Relaxed structures from a DFT study of interstitial C at the Σ9 (221)[1-10] symmetric tilt grain boundary in fluorite CoSi2

They can include metastable forms and reference structures, such as a clean host or a free molecule. Learned potentials proposed many of the starting structures, and made any amorphous part.

A periodic cell (CCo84Si168), relaxed in r2SCAN with the first 42 atoms held:
253
Lattice="11.276 0 0 0 11.276 0 0 0 24.9794" pbc="T T T"
Si 0.94 6.16 0.242
Si 4.698 6.16 0.242
Si 8.457 6.16 0.242
Co 2.819 4.987 0.597
Co 6.578 4.987 0.597
Co 10.336 4.987 0.597
Si 0.94 3.656 0.816
Si 4.698 3.656 0.816
Si 8.457 3.656 0.816
Si 2.819 9.243 1.074
Si 6.578 9.243 1.074
Si 10.336 9.243 1.074
Co 0.94 8.095 1.354
Co 4.698 8.095 1.354
Co 8.457 8.095 1.354
Si 2.819 6.859 1.876
Si 6.578 6.859 1.876
Si 10.336 6.859 1.876
Si 0.94 1.265 1.994
Si 4.698 1.265 1.994
Si 8.457 1.265 1.994
Si 0.94 6.903 22.986
Si 4.698 6.903 22.986
Si 8.457 6.903 22.986
Si 2.819 1.221 23.104
Si 6.578 1.221 23.104
Si 10.336 1.221 23.104
Co 0.94 2.457 23.626
Co 4.698 2.457 23.626
Co 8.457 2.457 23.626
Si 2.819 3.605 23.905
Si 6.578 3.605 23.905
Si 10.336 3.605 23.905
Si 0.94 9.294 24.164
Si 4.698 9.294 24.164
Si 8.457 9.294 24.164
Co 2.819 10.625 24.382
Co 6.578 10.625 24.382
Co 10.336 10.625 24.382
Si 0.94 0.522 24.738
Si 4.698 0.522 24.738
Si 8.457 0.522 24.738
Co 2.82 0.006 2.102
Co 6.578 0.007 2.096
Co 10.336 0.005 2.105
Si 0.939 9.988 2.712
Si 4.698 9.988 2.71
Si 8.456 9.987 2.714
Si 2.816 4.389 2.751
Si 6.575 4.398 2.755
Si 10.335 4.391 2.751
Co 0.936 3.139 3.11
Co 4.698 3.143 3.105
Co 8.456 3.142 3.106
Si 2.819 1.88 3.576
Si 6.577 1.88 3.567
Si 10.335 1.878 3.575
Si 0.937 7.512 3.615
Si 4.693 7.508 3.615
Si 8.455 7.512 3.619
Co 2.812 6.276 4.072
Co 6.573 6.285 4.085
Co 10.337 6.277 4.073
Si 2.818 10.679 4.41
Si 6.576 10.675 4.404
Si 10.334 10.678 4.412
Si 0.936 5.008 4.506
Si 4.694 5.014 4.5
Si 8.454 5.018 4.491
Co 0.938 9.431 4.88
Co 4.696 9.425 4.875
Co 8.455 9.431 4.885
Si 0.936 2.537 5.358
Si 4.696 2.548 5.353
Si 8.456 2.546 5.354
Si 2.816 8.169 5.374
Si 6.577 8.171 5.403
Si 10.333 8.17 5.377
Co 2.819 1.279 5.771
Co 6.578 1.274 5.756
Co 10.332 1.275 5.772
Si 0.936 0.021 6.218
Si 4.7 0.016 6.209
Si 8.459 0.018 6.229
Si 2.808 5.656 6.269
Si 6.568 5.687 6.292
Si 10.34 5.653 6.27
Co 0.94 4.38 6.737
Co 4.685 4.407 6.724
Co 8.451 4.413 6.711
Si 6.577 3.149 7.102
Si 10.321 3.135 7.139
Si 0.936 8.792 7.095
Si 4.689 8.785 7.083
Si 8.458 8.805 7.102
Si 2.817 3.127 7.156
Co 2.813 7.536 7.592
Co 10.332 7.537 7.588
Co 6.577 7.578 7.651
Si 2.808 0.649 7.973
Si 6.609 0.656 7.963
Si 10.327 0.664 7.999
Si 0.934 6.284 8.05
Si 4.7 6.301 8.058
Si 8.451 6.296 8.058
Co 0.94 10.675 8.423
Co 4.715 10.65 8.405
Co 8.463 10.671 8.451
Si 0.926 3.77 8.924
Si 4.687 3.83 8.909
Si 8.449 3.824 8.903
Si 2.807 9.434 8.868
Si 10.353 9.429 8.868
Si 6.583 9.464 8.958
Co 6.585 2.554 9.344
Co 10.285 2.527 9.404
Si 4.747 1.311 9.53
Co 2.831 2.493 9.456
Si 0.898 1.287 9.721
Si 8.413 1.275 9.799
Si 2.811 6.979 9.767
Si 6.574 7.046 9.834
Si 10.332 6.968 9.764
Co 0.929 5.68 10.3
Co 4.712 5.73 10.333
Co 8.428 5.719 10.334
Si 6.57 4.449 10.442
Si 10.31 4.446 10.476
Si 2.823 4.469 10.469
Si 8.501 10.045 10.607
Si 0.923 10.083 10.623
Si 4.643 10.102 10.594
Co 10.342 8.847 11.148
Co 2.825 8.848 11.158
Si 0.942 7.672 11.421
Co 6.623 9.004 11.428
Si 4.73 7.718 11.473
Si 8.466 7.683 11.463
Co 4.351 0.92 11.635
Si 6.459 2.079 11.625
Si 10.195 1.994 11.68
Si 2.596 2.278 11.806
Co 0.841 0.738 11.881
Co 8.235 0.576 11.982
Si 2.665 10.801 12.252
Si 10.298 10.792 12.253
Si 5.856 10.98 12.468
Si 6.595 5.03 12.714
Si 10.348 5.032 12.743
Si 2.824 5.025 12.752
C 7.528 10.291 12.78
Co 0.951 6.229 13.062
Co 4.707 6.216 13.064
Co 8.468 6.227 13.078
Si 2.829 7.542 13.301
Si 10.351 7.541 13.297
Si 6.581 7.487 13.375
Si 4.651 2.028 13.542
Si 0.941 2.004 13.649
Si 8.472 2.007 13.599
Co 6.577 3.103 13.847
Co 10.324 3.119 13.895
Co 2.801 3.172 13.978
Si 0.915 4.392 14.397
Si 4.713 4.378 14.388
Si 8.449 4.376 14.376
Si 2.874 9.936 14.428
Si 10.447 9.907 14.43
Co 8.559 11.125 14.426
Si 6.618 9.943 14.465
Co 4.75 11.226 14.525
Co 0.999 11.212 14.568
Si 2.856 1.236 15.228
Si 6.602 1.215 15.184
Si 10.354 1.205 15.206
Si 0.969 6.84 15.226
Si 4.728 6.843 15.227
Si 8.478 6.848 15.23
Co 2.847 8.091 15.585
Co 6.601 8.12 15.602
Co 10.369 8.081 15.594
Si 6.59 3.739 16.105
Si 10.347 3.747 16.131
Si 8.508 9.349 16.067
Si 0.983 9.359 16.062
Si 4.707 9.357 16.071
Si 2.837 3.759 16.178
Co 0.949 4.984 16.588
Co 4.728 4.983 16.579
Co 8.463 4.978 16.566
Si 0.968 0.568 16.897
Si 4.719 0.58 16.902
Si 8.489 0.557 16.873
Si 2.839 6.244 17
Si 6.597 6.249 17.003
Si 10.345 6.238 17.004
Co 6.612 1.805 17.343
Co 2.842 1.816 17.395
Co 10.35 1.808 17.362
Si 2.84 8.716 17.838
Si 6.598 8.722 17.847
Si 10.36 8.715 17.837
Si 0.951 3.081 17.882
Si 4.727 3.084 17.881
Si 8.475 3.087 17.877
Co 0.958 9.983 18.247
Co 4.715 9.993 18.245
Co 8.479 9.99 18.238
Si 2.832 11.233 18.728
Si 6.597 11.237 18.718
Si 10.357 11.236 18.722
Si 0.953 5.627 18.771
Si 4.716 5.626 18.765
Si 8.468 5.624 18.758
Co 2.834 6.877 19.221
Co 6.591 6.881 19.224
Co 10.346 6.877 19.222
Si 2.832 2.495 19.598
Si 6.595 2.487 19.574
Si 10.345 2.488 19.582
Si 0.951 8.139 19.63
Si 4.71 8.145 19.627
Si 8.47 8.146 19.626
Co 0.947 3.752 20.092
Co 4.716 3.75 20.091
Co 8.467 3.752 20.089
Si 0.948 10.625 20.473
Si 4.707 10.626 20.474
Si 8.467 10.627 20.468
Si 2.83 5.002 20.566
Si 6.589 5.007 20.57
Si 10.343 5.005 20.569
Co 2.826 0.612 20.912
Co 6.585 0.615 20.904
Co 10.344 0.614 20.908
Si 0.945 1.845 21.369
Si 4.705 1.845 21.369
Si 8.463 1.846 21.367
Si 2.824 7.5 21.404
Si 6.583 7.502 21.407
Si 10.341 7.501 21.405
Co 0.944 8.769 21.869
Co 4.703 8.769 21.869
Co 8.461 8.77 21.868
Si 2.823 10.01 22.238
Si 6.582 10.014 22.235
Si 10.34 10.012 22.236
Si 0.943 4.339 22.259
Si 4.704 4.339 22.258
Si 8.46 4.338 22.257
Co 2.821 5.634 22.866
Co 6.581 5.637 22.873
Co 10.337 5.636 22.871

A periodic cell (CCo84Si168), relaxed in r2SCAN with the first 42 atoms held:
253
Lattice="11.276 0 0 0 11.276 0 0 0 24.9794" pbc="T T T"
Si 0.94 6.16 0.242
Si 4.698 6.16 0.242
Si 8.457 6.16 0.242
Co 2.819 4.987 0.597
Co 6.578 4.987 0.597
Co 10.336 4.987 0.597
Si 0.94 3.656 0.816
Si 4.698 3.656 0.816
Si 8.457 3.656 0.816
Si 2.819 9.243 1.074
Si 6.578 9.243 1.074
Si 10.336 9.243 1.074
Co 0.94 8.095 1.354
Co 4.698 8.095 1.354
Co 8.457 8.095 1.354
Si 2.819 6.859 1.876
Si 6.578 6.859 1.876
Si 10.336 6.859 1.876
Si 0.94 1.265 1.994
Si 4.698 1.265 1.994
Si 8.457 1.265 1.994
Si 0.94 6.903 22.986
Si 4.698 6.903 22.986
Si 8.457 6.903 22.986
Si 2.819 1.221 23.104
Si 6.578 1.221 23.104
Si 10.336 1.221 23.104
Co 0.94 2.457 23.626
Co 4.698 2.457 23.626
Co 8.457 2.457 23.626
Si 2.819 3.605 23.905
Si 6.578 3.605 23.905
Si 10.336 3.605 23.905
Si 0.94 9.294 24.164
Si 4.698 9.294 24.164
Si 8.457 9.294 24.164
Co 2.819 10.625 24.382
Co 6.578 10.625 24.382
Co 10.336 10.625 24.382
Si 0.94 0.522 24.738
Si 4.698 0.522 24.738
Si 8.457 0.522 24.738
Co 2.824 0.002 2.099
Co 6.583 0.001 2.103
Co 10.341 0.001 2.102
Si 2.833 4.373 2.743
Si 6.592 4.373 2.742
Si 10.349 4.374 2.744
Si 0.95 9.979 2.711
Si 4.708 9.979 2.711
Si 8.468 9.98 2.715
Co 0.951 3.131 3.109
Co 4.713 3.13 3.109
Co 8.47 3.129 3.109
Si 2.832 1.867 3.567
Si 6.592 1.864 3.575
Si 10.35 1.865 3.573
Si 0.961 7.483 3.61
Si 4.719 7.484 3.609
Si 8.478 7.486 3.611
Co 2.843 6.248 4.07
Co 6.601 6.251 4.067
Co 10.358 6.252 4.069
Si 2.847 10.648 4.4
Si 6.606 10.648 4.406
Si 10.365 10.648 4.405
Si 0.964 4.989 4.504
Si 4.725 4.987 4.504
Si 8.482 4.988 4.503
Co 0.974 9.396 4.874
Co 4.728 9.397 4.875
Co 8.489 9.4 4.88
Si 0.976 2.507 5.351
Si 4.74 2.505 5.351
Si 8.495 2.505 5.352
Si 2.854 8.133 5.377
Si 6.612 8.138 5.369
Si 10.372 8.136 5.376
Co 2.859 1.244 5.747
Co 6.619 1.239 5.762
Co 10.376 1.241 5.757
Si 0.983 11.267 6.196
Si 4.739 11.266 6.198
Si 8.502 11.264 6.215
Si 2.87 5.594 6.26
Si 6.629 5.593 6.251
Si 10.383 5.6 6.257
Co 0.987 4.348 6.73
Co 4.758 4.343 6.729
Co 8.508 4.348 6.727
Si 2.875 3.088 7.126
Si 10.386 3.081 7.144
Si 0.999 8.728 7.082
Si 4.753 8.726 7.082
Si 8.516 8.736 7.089
Si 6.639 3.077 7.153
Co 2.877 7.461 7.587
Co 6.639 7.459 7.57
Co 10.4 7.468 7.584
Si 2.888 0.611 7.965
Si 6.647 0.611 7.987
Si 10.402 0.61 7.978
Si 1.002 6.216 8.074
Si 4.761 6.213 8.067
Si 8.525 6.218 8.066
Co 1.01 10.626 8.38
Co 4.766 10.628 8.385
Co 8.528 10.634 8.415
Si 2.892 9.383 8.83
Si 6.642 9.387 8.804
Si 10.416 9.389 8.828
Si 1.014 3.724 8.917
Si 4.798 3.717 8.917
Si 8.537 3.723 8.915
Co 6.681 2.441 9.423
Co 10.4 2.446 9.4
Co 2.911 2.466 9.366
Si 1.028 1.224 9.703
Si 4.778 1.208 9.747
Si 6.657 6.848 9.728
Si 8.544 1.187 9.829
Si 2.897 6.877 9.753
Si 10.415 6.883 9.75
Co 1.024 5.583 10.397
Co 4.785 5.574 10.384
Co 8.552 5.588 10.378
Si 2.908 4.326 10.497
Si 6.675 4.32 10.523
Si 10.422 4.32 10.506
Si 1.053 10.022 10.562
Si 4.76 10 10.558
Si 8.548 9.997 10.567
Co 6.643 8.746 10.998
Co 2.9 8.775 11.083
Co 10.432 8.791 11.062
Si 1.021 7.64 11.37
Si 4.774 7.625 11.365
Si 8.539 7.645 11.367
Si 2.948 1.937 11.654
Si 6.679 1.89 11.693
Si 10.402 1.905 11.677
Co 1.096 0.642 11.848
Co 4.832 0.571 11.902
Co 8.578 0.483 12.097
Si 6.652 10.572 12.18
Si 2.94 10.692 12.225
Si 10.608 10.685 12.205
Si 2.735 5.124 12.707
Si 6.497 5.141 12.716
Si 10.272 5.145 12.701
Co 0.875 6.32 13.082
Co 4.625 6.299 13.077
Co 8.392 6.296 13.061
Si 2.778 7.642 13.287
Si 6.537 7.621 13.289
Si 10.266 7.627 13.286
C 8.22 10.392 13.421
Si 0.91 2.03 13.519
Si 4.664 2.021 13.537
Si 8.438 2.132 13.562
Co 2.784 3.171 13.817
Co 6.533 3.192 13.801
Co 10.33 3.205 13.791
Si 0.913 4.436 14.347
Si 4.65 4.423 14.347
Si 8.42 4.448 14.35
Si 9.999 9.999 14.356
Si 2.735 10.052 14.466
Si 6.599 10.102 14.521
Co 0.782 11.245 14.513
Co 4.648 0.008 14.622
Co 8.403 0.277 14.855
Si 2.743 1.277 15.175
Si 6.465 1.362 15.245
Si 10.334 1.365 15.237
Si 0.864 6.936 15.225
Si 4.66 6.93 15.221
Si 8.393 6.903 15.214
Co 2.759 8.167 15.587
Co 6.544 8.199 15.584
Co 10.236 8.193 15.575
Si 0.845 9.428 16.031
Si 2.777 3.794 16.081
Si 6.532 3.805 16.091
Si 10.303 3.805 16.084
Si 4.633 9.419 16.065
Si 8.395 9.428 16.2
Co 0.899 5.043 16.543
Co 4.655 5.037 16.541
Co 8.416 5.028 16.545
Si 0.882 0.616 16.877
Si 4.646 0.633 16.913
Si 2.777 6.299 16.977
Si 6.537 6.304 16.977
Si 10.289 6.305 16.974
Si 8.422 0.692 17.078
Co 2.757 1.873 17.345
Co 6.504 1.916 17.413
Co 10.334 1.922 17.413
Si 2.776 8.768 17.831
Si 0.919 3.174 17.883
Si 4.629 3.16 17.873
Si 8.421 3.163 17.89
Si 6.534 8.768 17.866
Si 10.294 8.768 17.853
Co 0.897 10.03 18.235
Co 4.656 10.032 18.253
Co 8.418 10.04 18.328
Si 2.775 0.011 18.705
Si 6.522 0.019 18.722
Si 10.317 0.023 18.726
Si 0.913 5.658 18.748
Si 4.667 5.657 18.746
Si 8.427 5.656 18.747
Co 2.79 6.913 19.207
Co 6.548 6.905 19.213
Co 10.308 6.908 19.209
Si 2.789 2.52 19.578
Si 6.547 2.543 19.621
Si 10.319 2.543 19.619
Si 0.911 8.178 19.616
Si 4.666 8.175 19.622
Si 8.428 8.167 19.645
Co 0.926 3.795 20.1
Co 4.663 3.79 20.093
Co 8.435 3.792 20.103
Si 0.919 10.647 20.47
Si 4.675 10.648 20.481
Si 8.439 10.656 20.524
Si 2.797 5.046 20.569
Si 6.551 5.035 20.567
Si 10.318 5.039 20.568
Co 2.798 0.636 20.901
Co 6.553 0.643 20.914
Co 10.324 0.643 20.915
Si 0.927 1.876 21.366
Si 4.673 1.873 21.364
Si 8.44 1.873 21.368
Si 2.809 7.515 21.402
Si 6.566 7.514 21.405
Si 10.327 7.515 21.403
Co 0.929 8.777 21.865
Co 4.687 8.777 21.869
Co 8.446 8.775 21.884
Si 2.805 10.028 22.23
Si 6.561 10.026 22.233
Si 10.327 10.026 22.233
Si 4.687 4.349 22.264
Si 0.935 4.351 22.268
Si 8.45 4.353 22.268
Co 2.817 5.646 22.881
Co 6.572 5.642 22.875
Co 10.335 5.644 22.877

A periodic cell (CCo84Si168), relaxed in r2SCAN with the first 42 atoms held:
253
Lattice="11.276 0 0 0 11.276 0 0 0 24.9794" pbc="T T T"
Si 0.94 6.16 0.242
Si 4.698 6.16 0.242
Si 8.457 6.16 0.242
Co 2.819 4.987 0.597
Co 6.578 4.987 0.597
Co 10.336 4.987 0.597
Si 0.94 3.656 0.816
Si 4.698 3.656 0.816
Si 8.457 3.656 0.816
Si 2.819 9.243 1.074
Si 6.578 9.243 1.074
Si 10.336 9.243 1.074
Co 0.94 8.095 1.354
Co 4.698 8.095 1.354
Co 8.457 8.095 1.354
Si 2.819 6.859 1.876
Si 6.578 6.859 1.876
Si 10.336 6.859 1.876
Si 0.94 1.265 1.994
Si 4.698 1.265 1.994
Si 8.457 1.265 1.994
Si 0.94 6.903 22.986
Si 4.698 6.903 22.986
Si 8.457 6.903 22.986
Si 2.819 1.221 23.104
Si 6.578 1.221 23.104
Si 10.336 1.221 23.104
Co 0.94 2.457 23.626
Co 4.698 2.457 23.626
Co 8.457 2.457 23.626
Si 2.819 3.605 23.905
Si 6.578 3.605 23.905
Si 10.336 3.605 23.905
Si 0.94 9.294 24.164
Si 4.698 9.294 24.164
Si 8.457 9.294 24.164
Co 2.819 10.625 24.382
Co 6.578 10.625 24.382
Co 10.336 10.625 24.382
Si 0.94 0.522 24.738
Si 4.698 0.522 24.738
Si 8.457 0.522 24.738
Co 2.817 0.004 2.105
Co 6.577 0.005 2.092
Co 10.335 0.005 2.1
Si 2.811 4.381 2.746
Si 6.571 4.383 2.748
Si 10.332 4.384 2.749
Si 0.936 9.985 2.71
Si 4.695 9.985 2.705
Si 8.454 9.985 2.707
Co 0.933 3.136 3.111
Co 4.691 3.136 3.103
Co 8.454 3.137 3.108
Si 2.813 1.871 3.579
Si 6.573 1.875 3.563
Si 10.333 1.872 3.575
Si 0.932 7.498 3.612
Si 4.689 7.491 3.609
Si 8.453 7.496 3.614
Co 2.807 6.262 4.07
Co 6.571 6.263 4.074
Co 10.335 6.262 4.077
Si 2.809 10.666 4.409
Si 6.57 10.663 4.396
Si 10.329 10.667 4.405
Si 0.933 4.993 4.519
Si 4.688 4.999 4.497
Si 8.452 5.002 4.501
Co 0.928 9.417 4.875
Co 4.691 9.411 4.864
Co 8.45 9.419 4.871
Si 4.684 2.521 5.343
Si 0.929 2.519 5.355
Si 8.451 2.527 5.353
Si 2.806 8.161 5.362
Si 6.571 8.158 5.37
Si 10.325 8.157 5.374
Co 6.568 1.261 5.746
Co 2.804 1.26 5.774
Co 10.325 1.259 5.767
Si 4.689 -0.001 6.194
Si 8.449 0.004 6.212
Si 0.921 11.272 6.225
Si 2.8 5.624 6.261
Si 6.565 5.631 6.27
Si 10.34 5.619 6.271
Co 4.674 4.363 6.716
Co 8.456 4.376 6.727
Co 0.942 4.345 6.757
Si 6.574 3.12 7.107
Si 0.911 8.768 7.09
Si 4.681 8.76 7.075
Si 8.444 8.775 7.082
Si 2.811 3.09 7.185
Si 10.325 3.101 7.157
Co 2.793 7.51 7.565
Co 6.576 7.526 7.586
Co 10.311 7.505 7.582
Si 2.788 0.611 7.967
Si 6.586 0.632 7.95
Si 10.302 0.631 7.988
Si 0.915 6.258 8.047
Si 4.688 6.279 8.011
Si 8.437 6.258 8.064
Co 0.908 10.643 8.43
Co 4.677 10.638 8.381
Co 8.433 10.648 8.416
Si 2.786 9.409 8.844
Si 4.673 3.772 8.892
Si 8.457 3.776 8.922
Si 6.545 9.421 8.878
Si 10.292 9.398 8.867
Si 0.933 3.728 8.95
Co 6.581 2.527 9.352
Co 10.331 2.479 9.427
Co 2.832 2.409 9.525
Si 4.782 1.244 9.576
Si 2.786 6.967 9.736
Si 0.895 1.174 9.789
Si 8.422 1.25 9.765
Si 10.3 6.926 9.753
Si 6.56 6.985 9.766
Co 4.698 5.71 10.243
Co 0.907 5.658 10.303
Si 2.827 4.511 10.433
Co 8.428 5.666 10.372
Si 6.541 4.426 10.453
Si 10.309 4.394 10.499
Si 0.81 9.982 10.605
Si 4.599 10.078 10.582
Si 8.384 10.051 10.599
Co 2.747 8.822 11.116
Co 10.242 8.789 11.137
C 2.378 1.213 11.193
Co 6.485 8.906 11.191
Si 0.871 7.642 11.409
Si 4.642 7.675 11.397
Si 8.346 7.68 11.428
Co 4.384 0.843 11.726
Si 10.198 1.918 11.693
Si 6.458 2.047 11.666
Co 8.225 0.615 11.915
Co 0.722 0.553 11.966
Si 3.026 2.71 11.952
Si 2.666 10.745 12.201
Si 10.092 10.717 12.293
Si 6.212 10.886 12.264
Si 6.637 5.071 12.713
Si 10.359 5.076 12.737
Si 2.836 5.098 12.79
Co 4.733 6.248 13.045
Co 0.965 6.252 13.081
Co 8.494 6.274 13.083
Si 2.838 7.601 13.287
Si 6.593 7.593 13.303
Si 10.363 7.606 13.304
Si 0.992 1.996 13.641
Si 4.737 2.036 13.601
Si 8.486 1.998 13.584
Co 10.372 3.138 13.847
Co 6.615 3.161 13.873
Co 2.839 3.218 14.047
Si 0.936 4.413 14.413
Si 4.756 4.427 14.407
Si 8.493 4.396 14.367
Si 6.651 9.991 14.409
Si 2.871 10 14.452
Si 10.41 10.002 14.505
Co 4.754 11.253 14.495
Co 8.524 11.239 14.606
Co 1.008 11.251 14.645
Si 2.878 1.253 15.24
Si 6.632 1.254 15.201
Si 10.383 1.27 15.227
Si 0.98 6.88 15.236
Si 4.742 6.883 15.211
Si 8.492 6.886 15.229
Co 2.864 8.133 15.578
Co 6.615 8.142 15.582
Co 10.38 8.122 15.601
Si 4.749 9.405 16.035
Si 6.616 3.772 16.12
Si 10.367 3.766 16.116
Si 0.991 9.385 16.08
Si 8.503 9.389 16.07
Si 2.858 3.808 16.232
Co 0.96 5.022 16.6
Co 4.751 5.03 16.592
Co 8.492 5.008 16.561
Si 0.978 0.604 16.929
Si 4.741 0.601 16.89
Si 8.496 0.6 16.908
Si 2.853 6.284 16.998
Si 6.623 6.285 16.992
Si 10.359 6.274 17.005
Co 2.865 1.844 17.406
Co 6.608 1.847 17.367
Co 10.367 1.857 17.39
Si 2.851 8.743 17.836
Si 6.609 8.746 17.834
Si 10.365 8.744 17.847
Si 0.968 3.112 17.891
Si 4.739 3.122 17.891
Si 8.483 3.118 17.879
Co 4.727 10.011 18.232
Co 0.969 10.003 18.265
Co 8.482 10.009 18.257
Si 2.846 11.252 18.725
Si 6.604 11.262 18.715
Si 10.362 11.26 18.718
Si 0.959 5.649 18.784
Si 8.479 5.639 18.76
Si 4.725 5.651 18.778
Co 2.841 6.899 19.222
Co 6.604 6.901 19.218
Co 10.353 6.897 19.227
Si 2.841 2.512 19.611
Si 6.597 2.508 19.589
Si 10.353 2.512 19.601
Si 0.958 8.158 19.634
Si 4.721 8.166 19.621
Si 8.477 8.163 19.631
Co 0.958 3.771 20.101
Co 4.719 3.774 20.101
Co 8.47 3.771 20.095
Si 0.953 10.636 20.484
Si 4.713 10.635 20.468
Si 8.47 10.638 20.48
Si 2.835 5.025 20.573
Si 6.594 5.027 20.571
Si 10.348 5.021 20.571
Co 2.833 0.621 20.912
Co 6.587 0.625 20.906
Co 10.348 0.625 20.91
Si 0.951 1.855 21.368
Si 4.71 1.858 21.368
Si 8.465 1.857 21.365
Si 2.827 7.51 21.407
Si 6.586 7.51 21.407
Si 10.343 7.509 21.411
Co 0.945 8.773 21.875
Co 4.706 8.774 21.868
Co 8.463 8.775 21.874
Si 2.826 10.016 22.235
Si 6.584 10.02 22.233
Si 10.342 10.019 22.235
Si 0.945 4.344 22.267
Si 4.705 4.345 22.267
Si 8.462 4.343 22.263
Co 2.821 5.64 22.875
Co 6.581 5.641 22.876
Co 10.338 5.639 22.875
